Relaxed structures from a DFT study of Mn on Nb's site at the coherent twin boundary on (112) in Nb (Im-3m)

They can include metastable forms and reference structures, such as a clean host or a free molecule. Learned potentials proposed many of the starting structures, and made any amorphous part.

A guest at one site (MnNb155, net moment 2.1 μB), relaxed in r2SCAN with the slip held:
156
Lattice="0 -9.3442 0 8.5832 4.6721 0 0 0 35.1298" pbc="T T T"
Nb 0.521 -7.034 0.676
Nb 3.362 -7.008 0.657
Nb 0.521 -2.31 0.676
Nb 3.362 -2.336 0.657
Nb 6.232 -2.338 0.669
Nb 6.232 2.338 0.669
Nb 2.412 -4.672 2.001
Nb 5.251 -4.672 2.002
Nb 8.128 -4.672 2.005
Mn 2.412 0 2.005
Nb 5.28 0 2
Nb 8.157 0 2.005
Nb 4.289 -2.306 3.337
Nb 7.165 -2.335 3.347
Nb 4.289 2.306 3.337
Nb 7.165 2.335 3.347
Nb 1.451 -7.008 3.353
Nb 1.451 -2.336 3.353
Nb 0.489 -4.672 4.71
Nb 3.352 -4.672 4.687
Nb 6.23 -4.672 4.702
Nb 0.512 0 4.674
Nb 3.353 0 4.707
Nb 6.215 0 4.699
Nb 2.384 -7.01 6.039
Nb 2.384 -2.334 6.039
Nb 5.236 -2.333 6.031
Nb 8.111 -2.337 6.035
Nb 5.236 2.333 6.031
Nb 8.111 2.337 6.035
Nb 1.436 -4.672 7.367
Nb 4.298 -4.672 7.36
Nb 7.152 -4.672 7.368
Nb 1.437 0 7.352
Nb 4.299 0 7.372
Nb 7.158 0 7.371
Nb 0.596 -7.009 8.747
Nb 3.457 -7.008 8.747
Nb 0.596 -2.335 8.747
Nb 3.457 -2.336 8.747
Nb 6.318 -2.338 8.742
Nb 6.318 2.338 8.742
Nb 2.025 -4.672 10.112
Nb 4.888 -4.672 10.109
Nb 7.75 -4.672 10.109
Nb 2.027 0 10.111
Nb 4.891 0 10.109
Nb 7.751 0 10.11
Nb 0.009 -7.009 11.493
Nb 2.871 -7.009 11.493
Nb 0.009 -2.335 11.493
Nb 2.871 -2.335 11.493
Nb 5.731 -2.337 11.493
Nb 5.731 2.337 11.493
Nb 0.953 -4.672 12.818
Nb 3.815 -4.672 12.818
Nb 6.675 -4.672 12.818
Nb 0.954 0 12.817
Nb 3.815 0 12.819
Nb 6.676 0 12.818
Nb 1.929 -7.008 14.163
Nb 1.929 -2.336 14.163
Nb 4.789 -2.336 14.163
Nb 7.65 -2.336 14.163
Nb 4.789 2.336 14.163
Nb 7.65 2.336 14.163
Nb 0.025 -4.672 15.518
Nb 2.886 -4.672 15.518
Nb 5.747 -4.672 15.518
Nb 0.025 0 15.518
Nb 2.886 0 15.518
Nb 5.747 0 15.518
Nb 0.981 -7.008 16.873
Nb 3.842 -7.008 16.873
Nb 0.981 -2.336 16.873
Nb 3.842 -2.336 16.873
Nb 6.703 -2.336 16.873
Nb 6.703 2.336 16.873
Nb 1.928 -4.672 18.22
Nb 4.79 -4.672 18.22
Nb 7.651 -4.672 18.22
Nb 1.928 0 18.221
Nb 4.79 0 18.22
Nb 7.65 0 18.22
Nb 0.015 -7.008 19.568
Nb 2.876 -7.008 19.567
Nb 0.015 -2.336 19.568
Nb 2.876 -2.336 19.567
Nb 5.737 -2.336 19.568
Nb 5.737 2.336 19.568
Nb 0.972 -4.672 20.923
Nb 3.833 -4.672 20.922
Nb 6.694 -4.672 20.922
Nb 0.971 0 20.923
Nb 3.833 0 20.922
Nb 6.694 0 20.922
Nb 1.929 -7.008 22.277
Nb 1.929 -2.336 22.277
Nb 4.79 -2.336 22.278
Nb 7.651 -2.336 22.278
Nb 4.79 2.336 22.278
Nb 7.651 2.336 22.278
Nb 0.042 -4.672 23.623
Nb 2.904 -4.672 23.623
Nb 5.764 -4.672 23.622
Nb 0.042 0 23.624
Nb 2.903 0 23.622
Nb 5.764 0 23.622
Nb 0.986 -7.008 24.947
Nb 3.847 -7.009 24.948
Nb 0.986 -2.336 24.947
Nb 3.847 -2.336 24.948
Nb 6.709 -2.337 24.948
Nb 6.709 2.337 24.948
Nb 1.829 -4.672 26.331
Nb 4.691 -4.672 26.33
Nb 7.553 -4.672 26.331
Nb 1.829 0 26.327
Nb 4.691 0 26.33
Nb 7.552 0 26.329
Nb 0.399 -7.007 27.694
Nb 3.26 -7.009 27.695
Nb 0.399 -2.337 27.694
Nb 3.26 -2.335 27.695
Nb 6.12 -2.335 27.695
Nb 6.12 2.335 27.695
Nb 2.419 -4.672 29.078
Nb 5.28 -4.672 29.077
Nb 8.138 -4.672 29.082
Nb 2.418 0 29.077
Nb 5.278 0 29.083
Nb 8.141 0 29.076
Nb 1.474 -7.008 30.401
Nb 1.474 -2.336 30.401
Nb 4.335 -2.335 30.403
Nb 7.196 -2.334 30.404
Nb 4.335 2.335 30.403
Nb 7.196 2.334 30.404
Nb 0.502 -4.672 31.75
Nb 3.364 -4.672 31.746
Nb 6.223 -4.672 31.743
Nb 0.494 0 31.736
Nb 6.229 0 31.741
Nb 3.362 0 31.758
Nb 2.402 -7.01 33.1
Nb 2.402 -2.334 33.1
Nb 5.261 -2.333 33.11
Nb 8.135 -2.341 33.109
Nb 5.261 2.333 33.11
Nb 8.135 2.341 33.109
Nb 4.316 -4.672 34.44
Nb 1.452 0 34.446
Nb 7.153 0 34.449
Nb 1.454 -4.672 34.462
Nb 7.173 -4.672 34.451
Nb 4.292 0 34.481

A guest at one site (MnNb155, net moment 2.1 μB), relaxed in r2SCAN with the slip held:
156
Lattice="0 -9.3442 0 8.5832 4.6721 0 0 0 35.1298" pbc="T T T"
Nb 0.497 -7.008 0.667
Nb 3.357 -7.008 0.671
Nb 0.502 -2.336 0.668
Nb 3.36 -2.336 0.668
Nb 6.218 -2.336 0.667
Nb 6.223 2.336 0.667
Nb 2.41 -4.674 2.016
Nb 5.275 -4.675 2.013
Nb 8.135 -4.672 2.012
Nb 2.41 0.002 2.016
Nb 5.275 0.003 2.013
Nb 8.135 0 2.012
Nb 1.448 -7.008 3.379
Nb 1.463 -2.336 3.371
Nb 4.324 -2.336 3.362
Nb 7.171 -2.336 3.358
Nb 4.321 2.336 3.362
Nb 7.18 2.336 3.369
Nb 0.498 -4.676 4.725
Nb 3.357 -4.679 4.729
Nb 6.222 -4.67 4.724
Nb 0.498 0.004 4.725
Nb 3.357 0.007 4.729
Nb 6.222 -0.002 4.724
Nb 2.401 -2.336 6.046
Nb 2.385 -7.008 6.094
Nb 5.247 -2.336 6.061
Nb 8.101 -2.336 6.077
Nb 5.237 2.336 6.064
Nb 8.122 2.336 6.061
Nb 1.441 -4.683 7.382
Nb 4.304 -4.676 7.394
Nb 7.173 -4.671 7.385
Nb 1.441 0.011 7.382
Nb 4.304 0.004 7.394
Nb 7.173 -0.001 7.385
Mn 0.598 -7.008 8.719
Nb 3.459 -7.008 8.774
Nb 0.608 -2.336 8.762
Nb 3.428 -2.336 8.76
Nb 6.318 -2.336 8.757
Nb 6.353 2.336 8.761
Nb 2.024 -4.718 10.09
Nb 4.895 -4.671 10.118
Nb 7.756 -4.632 10.105
Nb 2.024 0.046 10.09
Nb 4.895 -0.001 10.118
Nb 7.756 -0.04 10.105
Nb 0.008 -7.008 11.457
Nb 2.892 -7.008 11.517
Nb 0.018 -2.336 11.484
Nb 2.864 -2.336 11.493
Nb 5.724 -2.336 11.487
Nb 5.744 2.336 11.496
Nb 0.948 -4.687 12.8
Nb 3.815 -4.673 12.816
Nb 6.683 -4.662 12.815
Nb 0.948 0.015 12.8
Nb 3.815 0 12.816
Nb 6.683 -0.01 12.815
Nb 1.925 -7.008 14.155
Nb 1.926 -2.336 14.15
Nb 4.785 -2.336 14.164
Nb 7.644 -2.336 14.174
Nb 4.804 2.336 14.166
Nb 7.66 2.336 14.155
Nb 0.025 -4.676 15.509
Nb 2.886 -4.674 15.508
Nb 5.75 -4.67 15.519
Nb 0.025 0.004 15.509
Nb 2.886 0.001 15.508
Nb 5.75 -0.002 15.519
Nb 0.985 -7.008 16.866
Nb 3.848 -7.008 16.866
Nb 0.982 -2.336 16.861
Nb 3.839 -2.336 16.865
Nb 6.7 -2.336 16.872
Nb 6.705 2.336 16.864
Nb 1.93 -4.672 18.21
Nb 4.789 -4.673 18.218
Nb 7.652 -4.673 18.216
Nb 1.93 0 18.21
Nb 4.789 0.001 18.218
Nb 7.652 0.001 18.216
Nb 0.017 -7.008 19.563
Nb 2.876 -7.008 19.557
Nb 0.014 -2.336 19.56
Nb 2.875 -2.336 19.558
Nb 5.738 -2.336 19.562
Nb 5.737 2.336 19.564
Nb 0.97 -4.671 20.915
Nb 3.831 -4.672 20.916
Nb 6.693 -4.673 20.917
Nb 0.97 -0.001 20.915
Nb 3.831 0 20.916
Nb 6.693 0 20.917
Nb 1.927 -7.008 22.271
Nb 1.926 -2.336 22.27
Nb 4.788 -2.336 22.27
Nb 7.65 -2.336 22.271
Nb 4.787 2.336 22.272
Nb 7.648 2.336 22.272
Nb 0.04 -4.672 23.616
Nb 2.901 -4.672 23.615
Nb 5.762 -4.672 23.616
Nb 0.04 0 23.616
Nb 2.901 0 23.615
Nb 5.762 -0.001 23.616
Nb 0.984 -7.008 24.94
Nb 3.844 -7.008 24.94
Nb 0.984 -2.336 24.939
Nb 3.845 -2.336 24.94
Nb 6.706 -2.336 24.941
Nb 6.706 2.336 24.942
Nb 1.825 -4.672 26.323
Nb 4.686 -4.672 26.323
Nb 7.548 -4.672 26.323
Nb 1.825 0 26.323
Nb 4.686 0 26.323
Nb 7.548 0 26.323
Nb 0.394 -7.008 27.687
Nb 3.256 -7.008 27.687
Nb 0.395 -2.336 27.688
Nb 3.256 -2.336 27.689
Nb 6.117 -2.336 27.688
Nb 6.116 2.336 27.688
Nb 2.413 -4.672 29.07
Nb 5.274 -4.672 29.07
Nb 8.135 -4.672 29.07
Nb 2.413 0 29.07
Nb 5.274 0 29.07
Nb 8.135 0 29.07
Nb 1.47 -7.008 30.393
Nb 1.47 -2.336 30.395
Nb 4.331 -2.336 30.395
Nb 7.192 -2.336 30.395
Nb 4.331 2.336 30.394
Nb 7.192 2.336 30.394
Nb 0.496 -4.672 31.74
Nb 3.357 -4.672 31.74
Nb 6.218 -4.673 31.739
Nb 0.496 0 31.74
Nb 3.357 0 31.74
Nb 6.218 0.001 31.739
Nb 2.4 -7.008 33.095
Nb 2.402 -2.336 33.096
Nb 5.261 -2.336 33.094
Nb 8.122 -2.336 33.094
Nb 5.262 2.336 33.093
Nb 8.124 2.336 33.095
Nb 4.306 -4.674 34.449
Nb 7.169 -4.674 34.448
Nb 4.306 0.002 34.449
Nb 7.169 0.002 34.448
Nb 1.446 -4.673 34.451
Nb 1.446 0.001 34.451

A guest at one site (MnNb155, net moment 2.1 μB), relaxed in r2SCAN with the slip held:
156
Lattice="0 -9.3442 0 8.5832 4.6721 0 0 0 35.1298" pbc="T T T"
Nb 0.497 -7.005 0.663
Nb 3.358 -7.009 0.664
Nb 0.497 -2.339 0.663
Nb 3.358 -2.335 0.664
Nb 6.217 -2.329 0.671
Nb 6.217 2.329 0.671
Nb 2.42 -4.672 2.007
Nb 5.278 -4.672 2.006
Nb 8.131 -4.672 2.001
Nb 2.417 0 2.024
Nb 5.284 0 2.017
Nb 8.135 0 2.022
Nb 1.46 -7.007 3.362
Nb 1.46 -2.337 3.362
Nb 4.32 -2.335 3.374
Nb 7.19 -2.339 3.383
Nb 4.32 2.335 3.374
Nb 7.19 2.339 3.383
Nb 0.512 -4.672 4.73
Nb 3.379 -4.672 4.706
Nb 6.238 -4.672 4.721
Nb 0.504 0 4.679
Nb 3.347 0 4.747
Nb 6.214 0 4.73
Nb 2.398 -6.997 6.045
Nb 2.398 -2.347 6.045
Nb 8.144 -2.363 6.072
Nb 5.268 -2.346 6.067
Nb 5.268 2.346 6.067
Nb 8.144 2.363 6.072
Mn 1.477 0 7.298
Nb 1.445 -4.672 7.378
Nb 4.294 -4.672 7.378
Nb 7.19 -4.672 7.404
Nb 4.31 0 7.374
Nb 7.186 0 7.381
Nb 3.433 -7.022 8.744
Nb 3.433 -2.322 8.744
Nb 0.599 -7.029 8.752
Nb 0.599 -2.315 8.752
Nb 6.307 -2.339 8.757
Nb 6.307 2.339 8.757
Nb 2.016 -4.672 10.102
Nb 4.871 -4.672 10.124
Nb 1.966 0 10.098
Nb 4.868 0 10.097
Nb 7.745 0 10.113
Nb 7.688 -4.672 10.161
Nb 2.848 -7.034 11.482
Nb 2.848 -2.31 11.482
Nb 5.711 -2.329 11.5
Nb 8.578 -2.336 11.484
Nb 5.711 2.329 11.5
Nb 8.578 2.336 11.484
Nb 0.95 -4.672 12.812
Nb 3.801 -4.672 12.818
Nb 6.652 -4.672 12.836
Nb 0.943 0 12.812
Nb 3.811 0 12.813
Nb 6.674 0 12.82
Nb 1.929 -7.013 14.156
Nb 1.929 -2.331 14.156
Nb 4.782 -2.33 14.16
Nb 7.649 -2.333 14.164
Nb 4.782 2.33 14.16
Nb 7.649 2.333 14.164
Nb 0.028 -4.672 15.514
Nb 2.888 -4.672 15.508
Nb 5.748 -4.672 15.512
Nb 0.028 0 15.516
Nb 2.888 0 15.515
Nb 5.749 0 15.516
Nb 0.987 -7.009 16.867
Nb 3.847 -7.009 16.868
Nb 0.987 -2.335 16.867
Nb 3.847 -2.335 16.868
Nb 6.709 -2.336 16.872
Nb 6.709 2.336 16.872
Nb 1.936 -4.672 18.212
Nb 4.798 -4.672 18.214
Nb 7.659 -4.672 18.218
Nb 1.936 0 18.215
Nb 4.798 0 18.217
Nb 7.659 0 18.217
Nb 0.026 -7.008 19.563
Nb 2.886 -7.007 19.56
Nb 0.026 -2.337 19.563
Nb 2.886 -2.337 19.56
Nb 5.747 -2.336 19.562
Nb 5.747 2.336 19.562
Nb 0.981 -4.672 20.917
Nb 3.842 -4.672 20.916
Nb 6.703 -4.672 20.916
Nb 0.982 0 20.918
Nb 3.843 0 20.916
Nb 6.704 0 20.918
Nb 1.938 -7.008 22.271
Nb 1.938 -2.336 22.271
Nb 4.798 -2.337 22.271
Nb 7.66 -2.336 22.273
Nb 4.798 2.337 22.271
Nb 7.66 2.336 22.273
Nb 0.05 -4.672 23.617
Nb 2.91 -4.672 23.615
Nb 5.772 -4.672 23.616
Nb 0.051 0 23.617
Nb 2.911 0 23.616
Nb 5.772 0 23.617
Nb 0.992 -7.008 24.943
Nb 3.854 -7.008 24.942
Nb 0.992 -2.336 24.943
Nb 3.854 -2.336 24.942
Nb 6.715 -2.337 24.943
Nb 6.715 2.337 24.943
Nb 1.831 -4.672 26.323
Nb 4.693 -4.672 26.322
Nb 7.554 -4.672 26.323
Nb 1.831 0 26.324
Nb 4.693 0 26.323
Nb 7.554 0 26.323
Nb 0.391 -7.008 27.688
Nb 3.252 -7.008 27.686
Nb 0.391 -2.336 27.688
Nb 3.252 -2.336 27.686
Nb 6.113 -2.336 27.687
Nb 6.113 2.336 27.687
Nb 2.409 -4.672 29.071
Nb 5.269 -4.672 29.073
Nb 8.13 -4.672 29.073
Nb 2.409 0 29.069
Nb 5.27 0 29.071
Nb 8.131 0 29.07
Nb 1.464 -7.008 30.394
Nb 1.464 -2.336 30.394
Nb 4.325 -2.336 30.395
Nb 7.185 -2.336 30.396
Nb 4.325 2.336 30.395
Nb 7.185 2.336 30.396
Nb 0.489 -4.672 31.741
Nb 3.352 -4.672 31.74
Nb 6.212 -4.672 31.741
Nb 0.488 0 31.739
Nb 3.35 0 31.737
Nb 6.21 0 31.739
Nb 2.395 -7.009 33.091
Nb 2.395 -2.335 33.091
Nb 5.255 -2.334 33.095
Nb 8.117 -2.335 33.096
Nb 5.255 2.334 33.095
Nb 8.117 2.335 33.096
Nb 1.443 -4.672 34.448
Nb 4.306 -4.672 34.449
Nb 1.442 0 34.447
Nb 7.161 0 34.45
Nb 7.164 -4.672 34.455
Nb 4.3 0 34.456

A guest at one site (MnNb155, net moment 2 μB), relaxed in r2SCAN with the slip held:
156
Lattice="0 -9.3442 0 8.5832 4.6721 0 0 0 35.1298" pbc="T T T"
Nb 0.497 -7.008 0.656
Nb 3.363 -7.008 0.679
Nb 0.504 -2.336 0.673
Nb 3.366 -2.336 0.668
Nb 6.225 -2.336 0.663
Nb 6.233 2.336 0.665
Nb 2.412 -4.674 2.014
Nb 5.272 -4.676 2.021
Nb 8.148 -4.668 2.025
Nb 2.412 0.002 2.014
Nb 5.272 0.004 2.021
Nb 8.148 -0.005 2.025
Nb 4.325 -2.336 3.348
Nb 1.458 -7.008 3.362
Nb 1.461 -2.336 3.377
Nb 7.183 -2.336 3.366
Nb 4.297 2.336 3.389
Nb 7.161 2.336 3.367
Nb 0.52 -4.699 4.729
Nb 3.359 -4.677 4.709
Nb 6.23 -4.672 4.72
Nb 0.52 0.027 4.729
Nb 3.359 0.005 4.709
Nb 6.23 0 4.72
Nb 5.221 -2.336 6.043
Nb 5.241 2.336 6.049
Mn 2.391 -7.008 6.067
Nb 2.387 -2.336 6.053
Nb 8.104 -2.336 6.056
Nb 8.129 2.336 6.052
Nb 1.432 -4.668 7.37
Nb 4.265 -4.708 7.36
Nb 7.147 -4.674 7.367
Nb 1.432 -0.004 7.37
Nb 4.265 0.036 7.36
Nb 7.147 0.002 7.367
Nb 0.604 -7.008 8.712
Nb 3.45 -2.336 8.74
Nb 6.328 -2.336 8.741
Nb 6.301 2.336 8.748
Nb 3.465 -7.008 8.758
Nb 0.574 -2.336 8.766
Nb 2.028 -4.676 10.106
Nb 4.888 -4.667 10.1
Nb 7.757 -4.665 10.103
Nb 2.028 0.004 10.106
Nb 4.888 -0.006 10.1
Nb 7.757 -0.007 10.103
Nb 0.014 -7.008 11.491
Nb 2.874 -7.008 11.496
Nb 0.007 -2.336 11.498
Nb 2.869 -2.336 11.483
Nb 5.738 -2.336 11.485
Nb 5.73 2.336 11.494
Nb 0.954 -4.675 12.817
Nb 3.818 -4.672 12.814
Nb 6.679 -4.666 12.814
Nb 0.954 0.002 12.817
Nb 3.818 0 12.814
Nb 6.679 -0.006 12.814
Nb 1.934 -7.008 14.158
Nb 1.93 -2.336 14.157
Nb 4.792 -2.336 14.155
Nb 7.651 -2.336 14.161
Nb 4.796 2.336 14.16
Nb 7.652 2.336 14.158
Nb 0.026 -4.673 15.515
Nb 2.887 -4.672 15.514
Nb 5.748 -4.671 15.514
Nb 0.026 0.001 15.515
Nb 2.887 0 15.514
Nb 5.748 -0.001 15.514
Nb 0.982 -7.008 16.87
Nb 3.843 -7.008 16.868
Nb 0.982 -2.336 16.869
Nb 3.842 -2.336 16.868
Nb 6.703 -2.336 16.871
Nb 6.704 2.336 16.869
Nb 1.929 -4.672 18.217
Nb 4.789 -4.672 18.216
Nb 7.651 -4.672 18.216
Nb 1.929 0 18.217
Nb 4.789 0 18.216
Nb 7.651 0 18.216
Nb 0.015 -7.008 19.564
Nb 2.875 -7.008 19.563
Nb 0.014 -2.336 19.563
Nb 2.875 -2.336 19.564
Nb 5.736 -2.336 19.564
Nb 5.736 2.336 19.563
Nb 0.971 -4.672 20.919
Nb 3.832 -4.672 20.919
Nb 6.692 -4.672 20.918
Nb 0.971 0 20.919
Nb 3.832 0 20.919
Nb 6.692 0 20.918
Nb 1.927 -7.008 22.273
Nb 1.927 -2.336 22.274
Nb 4.788 -2.336 22.273
Nb 7.649 -2.336 22.273
Nb 4.788 2.336 22.273
Nb 7.649 2.336 22.274
Nb 0.04 -4.672 23.619
Nb 2.901 -4.672 23.619
Nb 5.762 -4.672 23.618
Nb 0.04 0 23.619
Nb 2.901 0 23.619
Nb 5.762 0 23.618
Nb 0.983 -7.008 24.943
Nb 3.844 -7.008 24.943
Nb 0.984 -2.336 24.944
Nb 3.845 -2.336 24.944
Nb 6.705 -2.336 24.943
Nb 6.705 2.336 24.944
Nb 1.826 -4.673 26.325
Nb 4.687 -4.672 26.326
Nb 7.549 -4.672 26.326
Nb 1.826 0.001 26.325
Nb 4.687 0 26.326
Nb 7.549 0 26.326
Nb 0.396 -7.008 27.692
Nb 3.257 -7.008 27.688
Nb 0.398 -2.336 27.69
Nb 3.258 -2.336 27.691
Nb 6.119 -2.336 27.691
Nb 6.119 2.336 27.69
Nb 2.416 -4.672 29.073
Nb 5.277 -4.672 29.073
Nb 8.138 -4.673 29.073
Nb 2.416 0 29.073
Nb 5.277 0 29.073
Nb 8.138 0.001 29.073
Nb 1.472 -7.008 30.397
Nb 1.472 -2.336 30.398
Nb 4.334 -2.336 30.398
Nb 7.196 -2.336 30.398
Nb 4.333 2.336 30.396
Nb 7.194 2.336 30.398
Nb 0.5 -4.671 31.742
Nb 3.361 -4.673 31.742
Nb 6.221 -4.674 31.743
Nb 0.5 -0.001 31.742
Nb 3.361 0.001 31.742
Nb 6.221 0.002 31.743
Nb 2.404 -7.008 33.098
Nb 2.407 -2.336 33.098
Nb 5.267 -2.336 33.097
Nb 8.125 -2.336 33.102
Nb 5.265 2.336 33.102
Nb 8.127 2.336 33.096
Nb 1.448 -4.672 34.451
Nb 4.309 -4.674 34.452
Nb 7.171 -4.676 34.455
Nb 1.448 0 34.451
Nb 4.309 0.002 34.452
Nb 7.171 0.003 34.455

A guest at one site (MnNb155, net moment 1.8 μB), relaxed in r2SCAN with the slip held:
156
Lattice="0 -9.3442 0 8.5832 4.6721 0 0 0 35.1298" pbc="T T T"
Mn 0.498 -7.008 0.657
Nb 3.364 -7.008 0.657
Nb 0.498 -2.336 0.657
Nb 3.337 -2.336 0.655
Nb 6.215 -2.336 0.657
Nb 6.242 2.336 0.659
Nb 2.386 -4.698 1.981
Nb 5.26 -4.674 1.992
Nb 8.131 -4.671 2
Nb 2.386 0.026 1.981
Nb 5.26 0.002 1.992
Nb 8.131 -0.001 2
Nb 1.448 -7.008 3.349
Nb 1.45 -2.336 3.336
Nb 4.33 -2.336 3.348
Nb 7.194 -2.336 3.315
Nb 4.31 2.336 3.346
Nb 7.17 2.336 3.358
Nb 0.498 -4.674 4.696
Nb 3.349 -4.676 4.687
Nb 6.224 -4.671 4.688
Nb 0.498 0.002 4.696
Nb 3.349 0.004 4.687
Nb 6.224 -0.001 4.688
Nb 2.385 -7.008 6.048
Nb 2.382 -2.336 6.039
Nb 5.236 -2.336 6.043
Nb 8.102 -2.336 6.03
Nb 5.242 2.336 6.043
Nb 8.103 2.336 6.042
Nb 1.44 -4.672 7.367
Nb 4.302 -4.67 7.362
Nb 7.162 -4.672 7.364
Nb 1.44 0 7.367
Nb 4.302 -0.002 7.362
Nb 7.162 0 7.364
Nb 0.596 -7.008 8.746
Nb 3.457 -7.008 8.743
Nb 0.594 -2.336 8.747
Nb 3.456 -2.336 8.748
Nb 6.318 -2.336 8.741
Nb 6.316 2.336 8.747
Nb 2.027 -4.672 10.113
Nb 4.89 -4.671 10.111
Nb 7.75 -4.671 10.112
Nb 2.027 0 10.113
Nb 4.89 -0.001 10.111
Nb 7.75 -0.001 10.112
Nb 0.011 -7.008 11.494
Nb 2.871 -7.008 11.494
Nb 0.008 -2.336 11.495
Nb 2.871 -2.336 11.494
Nb 5.732 -2.336 11.494
Nb 5.731 2.336 11.495
Nb 0.953 -4.672 12.82
Nb 3.815 -4.672 12.82
Nb 6.675 -4.672 12.819
Nb 0.953 0 12.82
Nb 3.815 0 12.82
Nb 6.675 0 12.819
Nb 1.928 -7.008 14.165
Nb 1.928 -2.336 14.164
Nb 4.789 -2.336 14.164
Nb 7.65 -2.336 14.165
Nb 4.789 2.336 14.165
Nb 7.65 2.336 14.164
Nb 0.024 -4.672 15.52
Nb 2.885 -4.672 15.52
Nb 5.746 -4.672 15.519
Nb 0.024 0 15.52
Nb 2.885 0 15.52
Nb 5.746 0 15.519
Nb 0.981 -7.008 16.875
Nb 3.842 -7.008 16.875
Nb 0.981 -2.336 16.874
Nb 3.842 -2.336 16.875
Nb 6.703 -2.336 16.875
Nb 6.703 2.336 16.874
Nb 1.928 -4.672 18.222
Nb 4.79 -4.672 18.222
Nb 7.651 -4.672 18.222
Nb 1.928 0 18.222
Nb 4.79 0 18.222
Nb 7.651 0 18.222
Nb 0.015 -7.008 19.569
Nb 2.876 -7.008 19.569
Nb 0.015 -2.336 19.57
Nb 2.876 -2.336 19.569
Nb 5.737 -2.336 19.568
Nb 5.737 2.336 19.569
Nb 0.972 -4.672 20.924
Nb 3.833 -4.672 20.925
Nb 6.694 -4.672 20.924
Nb 0.972 0 20.924
Nb 3.833 0 20.925
Nb 6.694 0 20.924
Nb 1.929 -7.008 22.279
Nb 1.929 -2.336 22.279
Nb 4.79 -2.336 22.279
Nb 7.651 -2.336 22.279
Nb 4.79 2.336 22.279
Nb 7.651 2.336 22.279
Nb 0.043 -4.672 23.624
Nb 2.904 -4.673 23.624
Nb 5.765 -4.672 23.624
Nb 0.043 0 23.624
Nb 2.904 0 23.624
Nb 5.765 0 23.624
Nb 0.985 -7.008 24.95
Nb 3.848 -7.008 24.95
Nb 0.988 -2.336 24.949
Nb 3.848 -2.336 24.949
Nb 6.708 -2.336 24.95
Nb 6.708 2.336 24.949
Nb 1.829 -4.673 26.332
Nb 4.69 -4.673 26.333
Nb 7.552 -4.672 26.33
Nb 1.829 0.001 26.332
Nb 4.69 0.001 26.333
Nb 7.552 0 26.33
Nb 0.4 -7.008 27.697
Nb 3.261 -7.008 27.703
Nb 0.402 -2.336 27.697
Nb 3.263 -2.336 27.697
Nb 6.122 -2.336 27.701
Nb 6.123 2.336 27.696
Nb 2.417 -4.672 29.079
Nb 5.277 -4.674 29.081
Nb 8.139 -4.672 29.077
Nb 2.417 0 29.079
Nb 5.277 0.002 29.081
Nb 8.139 0 29.077
Nb 1.477 -7.008 30.413
Nb 1.476 -2.336 30.402
Nb 4.337 -2.336 30.401
Nb 7.194 -2.336 30.396
Nb 4.343 2.336 30.4
Nb 7.197 2.336 30.405
Nb 0.498 -4.674 31.748
Nb 0.498 0.002 31.748
Nb 3.355 -4.673 31.755
Nb 6.23 -4.668 31.757
Nb 3.355 0.001 31.755
Nb 6.23 -0.004 31.757
Nb 2.386 -7.008 33.129
Nb 2.409 -2.336 33.086
Nb 5.269 -2.336 33.097
Nb 8.131 -2.336 33.094
Nb 5.249 2.336 33.095
Nb 8.13 2.336 33.108
Nb 1.449 -4.673 34.443
Nb 1.449 0.001 34.443
Nb 4.319 -4.67 34.451
Nb 7.194 -4.646 34.463
Nb 4.319 -0.002 34.451
Nb 7.194 -0.026 34.463
